Relaxed structures from a DFT study of these cases:
- a single Cu adatom on bare α-Al2O3(0001)
- a 2-atom Cu cluster on bare α-Al2O3(0001)
- a 3-atom Cu cluster on bare α-Al2O3(0001)
- a 4-atom Cu cluster on bare α-Al2O3(0001)
- a 5-atom Cu cluster on bare α-Al2O3(0001)
- a 6-atom Cu cluster on bare α-Al2O3(0001)

They can include metastable forms and reference structures, such as a clean host or a free molecule. Learned potentials proposed many of the starting structures, and made any amorphous part.

A slab (Al56Cu2O84), relaxed in r2SCAN+rVV10 with the first 35 atoms held:
142
Lattice="12.5758 0 0 -6.2879 10.891 0 0 0 25.3" pbc="T T F"
Al 0.001 0 2
Al 8.085 1.556 2
Al 3.594 3.112 2
Al -0.897 4.668 2
Al 7.187 6.224 2
Al 2.696 7.78 2
Al -1.796 9.336 2
O 11.002 0.59 2.137
O 1.299 1.069 2.137
O 3.871 1.453 2.137
O 6.511 2.146 2.137
O 9.383 2.625 2.137
O -0.621 3.009 2.137
O 2.019 3.702 2.137
O 4.892 4.181 2.137
O 7.464 4.565 2.137
O -2.472 5.258 2.137
O 0.401 5.737 2.137
O 2.972 6.121 2.137
O 5.612 6.814 2.137
O -4.091 7.293 2.137
O -1.519 7.677 2.137
O 1.121 8.369 2.137
O 3.994 8.848 2.137
O 6.565 9.233 2.137
O -3.37 9.925 2.137
O -0.498 10.404 2.137
O 2.074 10.789 2.137
Al 5.39 1.038 3.002
Al 0.899 2.593 3.002
Al 8.984 4.149 3.002
Al 4.492 5.705 3.002
Al 0.001 7.261 3.002
Al -4.49 8.817 3.002
Al 3.594 10.373 3.002
Al 2.695 0.519 3.284
Al 10.778 2.074 3.286
Al 6.291 3.626 3.285
Al 1.793 5.185 3.283
Al -2.692 6.741 3.285
Al 5.392 8.303 3.281
Al 0.899 9.858 3.284
O 4.275 0.064 4.283
O 6.782 0.569 4.275
O 9.593 0.938 4.278
O -0.212 1.622 4.274
O 2.298 2.114 4.277
O 5.094 2.504 4.293
O 7.869 3.176 4.282
O 10.386 3.674 4.283
O 0.612 4.046 4.281
O 3.38 4.727 4.288
O 5.895 5.232 4.285
O 8.702 5.603 4.282
O -1.105 6.284 4.283
O 1.419 6.777 4.295
O 4.199 7.148 4.279
O 6.967 7.828 4.291
O -3.09 8.338 4.284
O -0.283 8.709 4.282
O 2.476 9.404 4.271
O 4.996 9.893 4.274
O -4.779 10.265 4.276
Al -0.004 0.006 5.165
Al 8.081 1.555 5.182
Al 3.572 3.101 5.19
Al -0.894 4.664 5.182
Al 7.206 6.21 5.187
Al 2.698 7.808 5.17
Al -1.79 9.337 5.178
Al 4.492 5.7 5.518
Al 5.393 1.043 5.591
Al 0.888 2.59 5.591
Al 8.991 4.14 5.591
Al 0.005 7.255 5.591
Al -4.486 8.818 5.578
Al 3.589 10.39 5.616
O 8.348 0.119 6.448
O 11.196 0.49 6.448
O 3.805 8.728 6.429
O 1.114 0.97 6.473
O 3.878 1.672 6.481
O 6.68 2.041 6.482
O 9.2 2.527 6.485
O -0.616 3.214 6.484
O 2.187 3.579 6.475
O 4.707 4.143 6.528
O 7.484 4.778 6.474
O -2.297 5.147 6.483
O 0.225 5.637 6.485
O 5.739 6.684 6.514
O 8.281 7.204 6.497
O -1.508 7.881 6.477
O 1.31 8.244 6.469
O 6.578 9.434 6.456
O -3.2 9.81 6.478
O -0.682 10.309 6.478
O 3.061 6.292 6.565
Al 5.377 8.341 7.4
Al 2.682 0.513 7.475
Al 10.766 2.046 7.495
Al 6.31 3.617 7.504
Al 1.782 5.169 7.515
Al -2.688 6.739 7.484
Al 0.923 9.867 7.482
Al 12.55 0.006 7.746
Al 8.108 1.529 7.771
Al 3.575 3.093 7.791
Al -0.905 4.657 7.763
Al 7.19 6.219 7.792
Al 2.686 7.827 7.771
Al -1.788 9.335 7.756
Al 4.471 5.676 8.25
O 5.105 9.787 8.539
O 6.961 0.447 8.631
O 9.614 1.097 8.62
O -0.405 1.516 8.634
O 2.456 1.985 8.635
O 5.11 2.682 8.622
O 7.696 3.065 8.634
O -2.021 3.552 8.632
O 0.606 4.243 8.643
O 3.177 4.624 8.614
O 6.052 5.113 8.594
O 8.712 5.804 8.639
O -1.293 6.19 8.626
O 1.578 6.687 8.623
O 4.233 7.358 8.629
O 6.761 7.767 8.638
O -2.915 8.226 8.621
O -0.269 8.919 8.619
O 2.326 9.354 8.579
O -4.79 10.47 8.611
O -2.204 10.855 8.62
Al -4.49 8.819 8.744
Al 5.387 1.028 8.78
Al 0.887 2.586 8.8
Al 8.984 4.142 8.79
Al 0.002 7.263 8.792
Al 3.581 10.382 9.214
Cu 4.7 8.416 10.246
Cu 3.862 9.999 11.627

A slab (Al56Cu2O84), relaxed in r2SCAN+rVV10 with the first 35 atoms held:
142
Lattice="12.5758 0 0 -6.2879 10.891 0 0 0 25.3" pbc="T T F"
Al 0.001 0 2
Al 8.085 1.556 2
Al 3.594 3.112 2
Al -0.897 4.668 2
Al 7.187 6.224 2
Al 2.696 7.78 2
Al -1.796 9.336 2
O 11.002 0.59 2.137
O 1.299 1.069 2.137
O 3.871 1.453 2.137
O 6.511 2.146 2.137
O 9.383 2.625 2.137
O -0.621 3.009 2.137
O 2.019 3.702 2.137
O 4.892 4.181 2.137
O 7.464 4.565 2.137
O -2.472 5.258 2.137
O 0.401 5.737 2.137
O 2.972 6.121 2.137
O 5.612 6.814 2.137
O -4.091 7.293 2.137
O -1.519 7.677 2.137
O 1.121 8.369 2.137
O 3.994 8.848 2.137
O 6.565 9.233 2.137
O -3.37 9.925 2.137
O -0.498 10.404 2.137
O 2.074 10.789 2.137
Al 5.39 1.038 3.002
Al 0.899 2.593 3.002
Al 8.984 4.149 3.002
Al 4.492 5.705 3.002
Al 0.001 7.261 3.002
Al -4.49 8.817 3.002
Al 3.594 10.373 3.002
Al 2.696 0.522 3.285
Al 10.777 2.073 3.284
Al 6.291 3.63 3.286
Al 1.8 5.184 3.283
Al -2.699 6.742 3.281
Al 5.391 8.298 3.284
Al 0.903 9.858 3.285
O 4.273 0.068 4.281
O 6.79 0.56 4.282
O 9.592 0.921 4.276
O -0.213 1.623 4.282
O 2.298 2.124 4.283
O 5.101 2.49 4.284
O 7.867 3.171 4.278
O 10.381 3.666 4.271
O 0.608 4.064 4.295
O 3.377 4.73 4.281
O 5.889 5.229 4.274
O 8.698 5.603 4.274
O -1.102 6.286 4.279
O 1.404 6.787 4.288
O 4.208 7.156 4.278
O 6.976 7.843 4.277
O -3.074 8.342 4.292
O -0.291 8.713 4.286
O 2.472 9.383 4.294
O 4.994 9.893 4.283
O -4.775 10.269 4.284
Al -0.003 0.004 5.177
Al 8.089 1.553 5.182
Al 3.595 3.117 5.182
Al -0.925 4.655 5.169
Al 7.186 6.216 5.167
Al 2.717 7.765 5.191
Al -1.793 9.362 5.187
Al 0.004 7.263 5.512
Al 5.396 1.05 5.591
Al 0.903 2.6 5.591
Al 8.972 4.138 5.617
Al 4.502 5.698 5.591
Al -4.492 8.819 5.579
Al 3.588 10.372 5.591
O 9.197 2.503 6.449
O 7.454 4.782 6.449
O -2.273 5.154 6.432
O 8.367 0.097 6.483
O 11.176 0.478 6.478
O 1.117 0.976 6.477
O 3.878 1.661 6.482
O 6.687 2.037 6.485
O -0.606 3.236 6.468
O 2.193 3.599 6.486
O 4.711 4.084 6.485
O 2.996 6.327 6.476
O 5.791 6.704 6.474
O 8.305 7.201 6.458
O -1.464 7.845 6.523
O 1.242 8.225 6.53
O 3.8 8.746 6.482
O 6.579 9.438 6.477
O -3.188 9.794 6.493
O -0.692 10.317 6.473
O 0.209 5.731 6.567
Al -2.727 6.71 7.414
Al 2.697 0.525 7.482
Al 10.757 2.087 7.48
Al 6.32 3.633 7.495
Al 1.821 5.182 7.519
Al 5.402 8.289 7.476
Al 0.899 9.881 7.508
Al 7.197 6.197 7.749
Al -0.002 0.007 7.755
Al 8.098 1.589 7.772
Al 3.607 3.11 7.762
Al -0.932 4.635 7.769
Al 2.721 7.773 7.794
Al -1.793 9.341 7.793
Al 0.036 7.26 8.217
O 8.733 5.75 8.548
O 6.973 0.466 8.636
O 9.608 1.138 8.632
O -0.402 1.53 8.618
O 2.474 2.007 8.626
O 5.122 2.697 8.633
O 7.718 3.11 8.622
O 10.5 3.559 8.577
O 0.607 4.244 8.623
O 3.209 4.626 8.644
O 6.076 5.114 8.633
O -1.295 6.209 8.632
O 1.59 6.664 8.612
O 4.24 7.358 8.637
O 6.803 7.731 8.613
O -2.921 8.199 8.632
O -0.266 8.908 8.592
O 2.31 9.309 8.623
O 5.177 9.778 8.62
O -4.766 10.476 8.62
O -2.195 10.867 8.639
Al 5.397 1.042 8.79
Al 0.898 2.592 8.788
Al 4.503 5.698 8.795
Al -4.493 8.816 8.752
Al 3.604 10.375 8.777
Al 8.982 4.133 9.209
Cu -2.347 5.991 10.278
Cu 9.197 4.518 11.637

A slab (Al56Cu2O84), relaxed in r2SCAN+rVV10 with the first 35 atoms held:
142
Lattice="12.5758 0 0 -6.2879 10.891 0 0 0 25.3" pbc="T T F"
Al 0.001 0 2
Al 8.085 1.556 2
Al 3.594 3.112 2
Al -0.897 4.668 2
Al 7.187 6.224 2
Al 2.696 7.78 2
Al -1.796 9.336 2
O 11.002 0.59 2.137
O 1.299 1.069 2.137
O 3.871 1.453 2.137
O 6.511 2.146 2.137
O 9.383 2.625 2.137
O -0.621 3.009 2.137
O 2.019 3.702 2.137
O 4.892 4.181 2.137
O 7.464 4.565 2.137
O -2.472 5.258 2.137
O 0.401 5.737 2.137
O 2.972 6.121 2.137
O 5.612 6.814 2.137
O -4.091 7.293 2.137
O -1.519 7.677 2.137
O 1.121 8.369 2.137
O 3.994 8.848 2.137
O 6.565 9.233 2.137
O -3.37 9.925 2.137
O -0.498 10.404 2.137
O 2.074 10.789 2.137
Al 5.39 1.038 3.002
Al 0.899 2.593 3.002
Al 8.984 4.149 3.002
Al 4.492 5.705 3.002
Al 0.001 7.261 3.002
Al -4.49 8.817 3.002
Al 3.594 10.373 3.002
Al 2.692 0.517 3.284
Al 10.782 2.074 3.286
Al 6.292 3.628 3.283
Al 1.792 5.185 3.281
Al -2.693 6.742 3.284
Al 5.394 8.302 3.285
Al 0.899 9.857 3.284
O 4.278 0.067 4.282
O 6.79 0.569 4.283
O 9.592 0.934 4.284
O -0.217 1.615 4.278
O 2.297 2.11 4.271
O 5.1 2.508 4.295
O 7.869 3.174 4.281
O 10.38 3.673 4.274
O 0.613 4.047 4.274
O 3.389 4.73 4.279
O 5.895 5.232 4.288
O 8.699 5.6 4.278
O -1.108 6.287 4.276
O 1.417 6.787 4.292
O 4.2 7.157 4.286
O 6.963 7.827 4.294
O -3.09 8.337 4.283
O -0.284 8.713 4.284
O 2.476 9.402 4.281
O 4.994 9.895 4.282
O -4.781 10.257 4.276
Al 8.087 1.562 5.183
Al 3.567 3.099 5.171
Al -0.9 4.66 5.167
Al 7.208 6.21 5.192
Al 2.698 7.805 5.188
Al -1.799 9.339 5.178
Al -6.284 10.888 5.183
Al 4.496 5.708 5.513
Al 5.394 1.044 5.591
Al 0.887 2.582 5.616
Al 8.993 4.142 5.59
Al -0.001 7.263 5.577
Al -4.496 8.816 5.591
Al 3.599 10.385 5.591
O 1.113 0.948 6.45
O -0.632 3.226 6.448
O 2.218 3.597 6.431
O 8.37 0.105 6.483
O 11.178 0.48 6.486
O 3.885 1.68 6.469
O 6.684 2.043 6.486
O 9.203 2.528 6.485
O 7.488 4.771 6.476
O -2.294 5.147 6.473
O 0.22 5.646 6.458
O 3.026 6.292 6.52
O 5.735 6.67 6.529
O 8.291 7.19 6.482
O -1.504 7.883 6.478
O 1.302 8.237 6.496
O 3.799 8.761 6.474
O 6.571 9.432 6.483
O -3.196 9.813 6.478
O -0.68 10.312 6.477
O 4.7 4.175 6.566
Al 1.766 5.153 7.408
Al 2.673 0.532 7.482
Al 10.812 2.077 7.496
Al 6.312 3.626 7.518
Al -2.682 6.734 7.475
Al 5.391 8.325 7.507
Al 0.9 9.86 7.483
Al -0.888 4.642 7.747
Al 0.013 0.034 7.772
Al 8.098 1.555 7.763
Al 3.558 3.079 7.771
Al 7.213 6.217 7.794
Al 2.698 7.785 7.794
Al -1.799 9.342 7.756
Al 4.527 5.703 8.224
O 0.649 4.195 8.541
O 6.965 0.452 8.627
O 9.614 1.142 8.633
O -0.366 1.554 8.622
O 2.415 2.004 8.58
O 5.098 2.689 8.623
O 7.701 3.07 8.644
O -2.007 3.559 8.635
O 3.193 4.655 8.629
O 6.083 5.107 8.612
O 8.732 5.801 8.636
O -1.282 6.175 8.612
O 1.571 6.641 8.636
O 4.225 7.351 8.592
O 6.801 7.753 8.623
O -2.908 8.222 8.621
O -0.275 8.92 8.621
O 2.297 9.31 8.64
O 5.177 9.801 8.636
O -4.764 10.473 8.632
O -2.199 10.866 8.619
Al -0.001 7.26 8.748
Al 5.389 1.037 8.788
Al 8.996 4.142 8.796
Al -4.48 8.819 8.777
Al 3.6 10.377 8.79
Al 0.898 2.579 9.211
Cu 2.096 4.493 10.264
Cu 1.087 3.005 11.629

A slab (Al56Cu2O84), relaxed in PBEsol with the first 35 atoms held:
142
Lattice="12.5758 0 0 -6.2879 10.891 0 0 0 25.3" pbc="T T F"
Al 0.001 0 2
Al 8.085 1.556 2
Al 3.594 3.112 2
Al -0.897 4.668 2
Al 7.187 6.224 2
Al 2.696 7.78 2
Al -1.796 9.336 2
O 11.002 0.59 2.137
O 1.299 1.069 2.137
O 3.871 1.453 2.137
O 6.511 2.146 2.137
O 9.383 2.625 2.137
O -0.621 3.009 2.137
O 2.019 3.702 2.137
O 4.892 4.181 2.137
O 7.464 4.565 2.137
O -2.472 5.258 2.137
O 0.401 5.737 2.137
O 2.972 6.121 2.137
O 5.612 6.814 2.137
O -4.091 7.293 2.137
O -1.519 7.677 2.137
O 1.121 8.369 2.137
O 3.994 8.848 2.137
O 6.565 9.233 2.137
O -3.37 9.925 2.137
O -0.498 10.404 2.137
O 2.074 10.789 2.137
Al 5.39 1.038 3.002
Al 0.899 2.593 3.002
Al 8.984 4.149 3.002
Al 4.492 5.705 3.002
Al 0.001 7.261 3.002
Al -4.49 8.817 3.002
Al 3.594 10.373 3.002
Al 2.692 0.517 3.296
Al 10.783 2.074 3.298
Al 6.292 3.628 3.294
Al 1.792 5.186 3.293
Al -2.693 6.742 3.295
Al 5.394 8.303 3.296
Al 0.899 9.857 3.296
O 4.277 0.068 4.291
O 6.789 0.567 4.293
O 9.595 0.935 4.294
O -0.218 1.616 4.288
O 2.295 2.108 4.281
O 5.101 2.509 4.306
O 7.867 3.176 4.291
O 10.378 3.671 4.282
O 0.616 4.048 4.284
O 3.388 4.731 4.286
O 5.896 5.229 4.296
O 8.701 5.601 4.287
O -1.109 6.287 4.286
O 1.417 6.785 4.302
O 4.202 7.158 4.294
O 6.962 7.828 4.303
O -3.09 8.335 4.293
O -0.282 8.714 4.294
O 2.475 9.405 4.291
O 4.994 9.893 4.292
O -4.778 10.256 4.284
Al 8.086 1.562 5.196
Al 3.566 3.1 5.183
Al -0.899 4.66 5.179
Al 7.208 6.209 5.205
Al 2.698 7.806 5.202
Al -1.799 9.339 5.191
Al -6.283 10.889 5.195
Al 4.496 5.708 5.523
Al 5.394 1.045 5.604
Al 0.887 2.582 5.632
Al 8.993 4.142 5.604
Al -0.001 7.262 5.591
Al -4.497 8.816 5.604
Al 3.599 10.386 5.605
O 2.22 3.599 6.449
O 8.371 0.104 6.502
O 11.178 0.481 6.508
O 1.114 0.946 6.466
O 3.885 1.679 6.489
O 6.682 2.043 6.507
O 9.203 2.53 6.506
O -0.634 3.227 6.464
O 7.488 4.77 6.496
O -2.296 5.147 6.493
O 0.22 5.647 6.478
O 3.028 6.29 6.539
O 5.734 6.67 6.546
O 8.291 7.191 6.502
O -1.503 7.881 6.497
O 1.301 8.236 6.516
O 3.8 8.763 6.494
O 6.572 9.431 6.503
O -3.198 9.812 6.497
O -0.679 10.312 6.496
O 4.699 4.178 6.587
Al 1.767 5.152 7.44
Al 2.672 0.533 7.507
Al 10.814 2.079 7.523
Al 6.31 3.627 7.546
Al -2.683 6.733 7.502
Al 5.391 8.324 7.535
Al 0.901 9.86 7.51
Al 0.015 0.035 7.798
Al 8.099 1.555 7.788
Al 3.556 3.08 7.798
Al -0.889 4.641 7.772
Al 7.21 6.216 7.821
Al 2.7 7.783 7.821
Al -1.798 9.342 7.78
Al 4.529 5.705 8.222
O 2.42 1.998 8.615
O 0.649 4.198 8.575
O 6.082 5.105 8.646
O -1.291 6.17 8.645
O 4.229 7.354 8.625
O 6.974 0.446 8.661
O 9.616 1.152 8.667
O -0.371 1.553 8.659
O 5.098 2.698 8.656
O 7.69 3.066 8.681
O -2 3.554 8.67
O 3.193 4.656 8.665
O 8.732 5.811 8.672
O 1.578 6.634 8.667
Al -0.001 7.259 8.734
O 6.792 7.749 8.658
O -2.899 8.216 8.654
O -0.273 8.929 8.654
O 2.289 9.306 8.674
O 5.186 9.796 8.671
O -4.762 10.482 8.667
O -2.208 10.862 8.651
Al 5.39 1.036 8.779
Al 8.994 4.142 8.787
Al -4.48 8.818 8.767
Al 3.601 10.378 8.78
Al 0.9 2.579 9.254
Cu 2.129 4.457 10.296
Cu 1.093 2.997 11.669

A slab (Al56Cu2O84), relaxed in rev-vdW-DF2 with the first 35 atoms held:
142
Lattice="12.5758 0 0 -6.2879 10.891 0 0 0 25.3" pbc="T T F"
Al 0.001 0 2
Al 8.085 1.556 2
Al 3.594 3.112 2
Al -0.897 4.668 2
Al 7.187 6.224 2
Al 2.696 7.78 2
Al -1.796 9.336 2
O 11.002 0.59 2.137
O 1.299 1.069 2.137
O 3.871 1.453 2.137
O 6.511 2.146 2.137
O 9.383 2.625 2.137
O -0.621 3.009 2.137
O 2.019 3.702 2.137
O 4.892 4.181 2.137
O 7.464 4.565 2.137
O -2.472 5.258 2.137
O 0.401 5.737 2.137
O 2.972 6.121 2.137
O 5.612 6.814 2.137
O -4.091 7.293 2.137
O -1.519 7.677 2.137
O 1.121 8.369 2.137
O 3.994 8.848 2.137
O 6.565 9.233 2.137
O -3.37 9.925 2.137
O -0.498 10.404 2.137
O 2.074 10.789 2.137
Al 5.39 1.038 3.002
Al 0.899 2.593 3.002
Al 8.984 4.149 3.002
Al 4.492 5.705 3.002
Al 0.001 7.261 3.002
Al -4.49 8.817 3.002
Al 3.594 10.373 3.002
Al 2.693 0.517 3.304
Al 10.782 2.074 3.306
Al 6.292 3.628 3.303
Al 1.792 5.186 3.301
Al -2.693 6.742 3.303
Al 5.394 8.302 3.305
Al 0.899 9.857 3.304
O 4.276 0.068 4.3
O 6.79 0.566 4.302
O 9.595 0.935 4.303
O -0.219 1.616 4.297
O 2.297 2.108 4.289
O 5.102 2.51 4.315
O 7.867 3.175 4.3
O 10.381 3.671 4.293
O 0.615 4.048 4.293
O 3.386 4.731 4.299
O 5.895 5.228 4.308
O 8.701 5.601 4.297
O -1.111 6.288 4.295
O 1.417 6.784 4.311
O 4.202 7.158 4.305
O 6.962 7.829 4.313
O -3.09 8.336 4.301
O -0.282 8.715 4.303
O 2.474 9.403 4.299
O 4.994 9.892 4.301
O -4.778 10.259 4.294
Al 8.087 1.561 5.206
Al 3.568 3.099 5.195
Al -0.899 4.661 5.191
Al 7.208 6.21 5.215
Al 2.698 7.804 5.211
Al -1.799 9.34 5.201
Al -6.284 10.888 5.205
Al 4.496 5.708 5.55
Al 5.394 1.044 5.623
Al 0.887 2.582 5.645
Al 8.993 4.142 5.623
Al -0.002 7.264 5.61
Al -4.496 8.816 5.623
Al 3.599 10.384 5.623
O 8.367 0.103 6.519
O 11.178 0.483 6.522
O 1.116 0.949 6.487
O 3.883 1.677 6.506
O 6.685 2.046 6.522
O 9.206 2.526 6.523
O -0.632 3.224 6.486
O 2.216 3.599 6.47
O 7.484 4.77 6.512
O -2.294 5.15 6.511
O 0.221 5.644 6.494
O 8.296 7.189 6.519
O -1.508 7.882 6.514
O 1.301 8.243 6.531
O 3.802 8.758 6.51
O 6.569 9.432 6.518
O -3.196 9.817 6.515
O -0.677 10.31 6.513
O 4.702 4.168 6.606
O 3.019 6.292 6.558
O 5.739 6.676 6.566
Al 2.674 0.531 7.524
Al 10.811 2.076 7.539
Al 1.764 5.153 7.455
Al -2.681 6.734 7.518
Al 5.392 8.326 7.546
Al 0.899 9.86 7.524
Al 6.313 3.625 7.558
Al 0.013 0.033 7.817
Al 8.099 1.554 7.807
Al 3.558 3.076 7.816
Al -0.889 4.642 7.794
Al 7.215 6.218 7.836
Al 2.696 7.787 7.836
Al -1.799 9.343 7.8
Al 4.529 5.704 8.311
O 2.418 2 8.64
O 0.649 4.197 8.605
O 6.969 0.449 8.688
O 9.614 1.146 8.696
O -0.371 1.551 8.68
O 5.099 2.694 8.685
O 7.696 3.066 8.706
O -2.004 3.556 8.698
O 3.189 4.649 8.696
O 6.092 5.104 8.676
O 8.734 5.806 8.698
O -1.286 6.173 8.676
O 1.575 6.641 8.696
O 4.224 7.361 8.655
O 6.797 7.75 8.684
O -2.903 8.22 8.683
O -0.275 8.926 8.682
O 2.292 9.309 8.702
O 5.181 9.797 8.697
O -4.764 10.477 8.694
O -2.203 10.863 8.682
Al -0.002 7.261 8.837
Al 5.389 1.037 8.873
Al 8.995 4.142 8.881
Al -4.48 8.818 8.864
Al 3.601 10.377 8.876
Al 0.896 2.575 9.275
Cu 2.126 4.472 10.367
Cu 1.05 2.958 11.712

A slab (Al56Cu3O84, net moment 1 μB), relaxed in r2SCAN+rVV10 with the first 35 atoms held:
143
Lattice="12.5758 0 0 -6.2879 10.891 0 0 0 25.3" pbc="T T F"
Al 0.001 0 2
Al 8.085 1.556 2
Al 3.594 3.112 2
Al -0.897 4.668 2
Al 7.187 6.224 2
Al 2.696 7.78 2
Al -1.796 9.336 2
O 11.002 0.59 2.137
O 1.299 1.069 2.137
O 3.871 1.453 2.137
O 6.511 2.146 2.137
O 9.383 2.625 2.137
O -0.621 3.009 2.137
O 2.019 3.702 2.137
O 4.892 4.181 2.137
O 7.464 4.565 2.137
O -2.472 5.258 2.137
O 0.401 5.737 2.137
O 2.972 6.121 2.137
O 5.612 6.814 2.137
O -4.091 7.293 2.137
O -1.519 7.677 2.137
O 1.121 8.369 2.137
O 3.994 8.848 2.137
O 6.565 9.233 2.137
O -3.37 9.925 2.137
O -0.498 10.404 2.137
O 2.074 10.789 2.137
Al 5.39 1.038 3.002
Al 0.899 2.593 3.002
Al 8.984 4.149 3.002
Al 4.492 5.705 3.002
Al 0.001 7.261 3.002
Al -4.49 8.817 3.002
Al 3.594 10.373 3.002
Al 2.695 0.517 3.285
Al 10.78 2.077 3.284
Al 6.291 3.626 3.276
Al 1.791 5.188 3.283
Al -2.69 6.741 3.284
Al 5.391 8.303 3.283
Al 0.897 9.855 3.282
O 4.272 0.062 4.285
O 6.789 0.559 4.267
O 9.597 0.929 4.271
O -0.216 1.617 4.287
O 2.291 2.111 4.276
O 5.092 2.5 4.281
O 7.872 3.18 4.266
O 10.391 3.675 4.279
O 0.611 4.045 4.283
O 3.379 4.728 4.28
O 5.89 5.242 4.28
O 8.706 5.604 4.272
O -1.103 6.288 4.278
O 1.418 6.782 4.295
O 4.201 7.158 4.29
O 6.957 7.831 4.302
O -3.095 8.339 4.29
O -0.284 8.706 4.28
O 2.481 9.4 4.278
O 4.997 9.894 4.284
O -4.783 10.262 4.288
Al 12.573 0 5.187
Al 8.088 1.558 5.15
Al 3.569 3.095 5.172
Al -0.895 4.675 5.186
Al 7.216 6.212 5.172
Al 2.694 7.805 5.194
Al -1.791 9.329 5.186
Al 4.483 5.709 5.507
Al 5.382 1.024 5.601
Al 0.884 2.59 5.592
Al 9.008 4.144 5.604
Al 0.001 7.258 5.592
Al -4.492 8.821 5.597
Al 3.594 10.383 5.587
O 6.696 2.04 6.408
O 9.201 2.508 6.442
O 7.464 4.796 6.425
O 8.366 0.103 6.464
O 11.174 0.481 6.488
O 1.116 0.976 6.491
O 3.878 1.688 6.475
O -0.62 3.218 6.49
O 2.186 3.583 6.47
O 4.715 4.132 6.488
O -2.282 5.157 6.462
O 0.221 5.642 6.487
O 3.036 6.298 6.53
O 8.279 7.191 6.486
O -1.509 7.879 6.488
O 1.305 8.25 6.485
O 3.804 8.767 6.479
O 6.57 9.434 6.495
O -3.197 9.82 6.494
O -0.687 10.29 6.456
O 5.706 6.641 6.584
Al 6.328 3.611 7.312
Al 2.72 0.527 7.503
Al 10.754 2.097 7.491
Al 1.776 5.172 7.508
Al -2.693 6.726 7.493
Al 5.38 8.325 7.526
Al 0.88 9.878 7.476
Al 8.078 1.557 7.719
Al 0.004 0.018 7.767
Al 3.583 3.099 7.764
Al -0.934 4.662 7.776
Al 7.221 6.2 7.792
Al 2.683 7.81 7.797
Al -1.79 9.363 7.773
Al 4.482 5.743 8.217
O 7.701 3.13 8.495
O 4.136 0.012 8.634
O 6.934 0.479 8.569
O 9.58 1.157 8.629
O -0.412 1.535 8.636
O 2.473 2.01 8.647
O 5.15 2.676 8.576
O 10.506 3.573 8.629
O 0.602 4.25 8.638
O 3.216 4.641 8.58
O 6.045 5.069 8.624
O 8.721 5.759 8.622
O -1.303 6.192 8.64
O 1.564 6.677 8.624
O 4.21 7.384 8.618
O 6.798 7.738 8.633
O -2.914 8.232 8.625
O -0.274 8.93 8.633
O 2.282 9.336 8.635
O 5.17 9.809 8.647
O -4.761 10.482 8.636
Al 0.891 2.595 8.784
Al -0.009 7.267 8.763
Al -4.489 8.82 8.775
Al 3.589 10.394 8.776
Al 5.42 1.038 9.154
Al 8.966 4.135 9.154
Cu 6.211 3.608 10.043
Cu 6.357 1.803 11.431
Cu 8 3.701 11.489
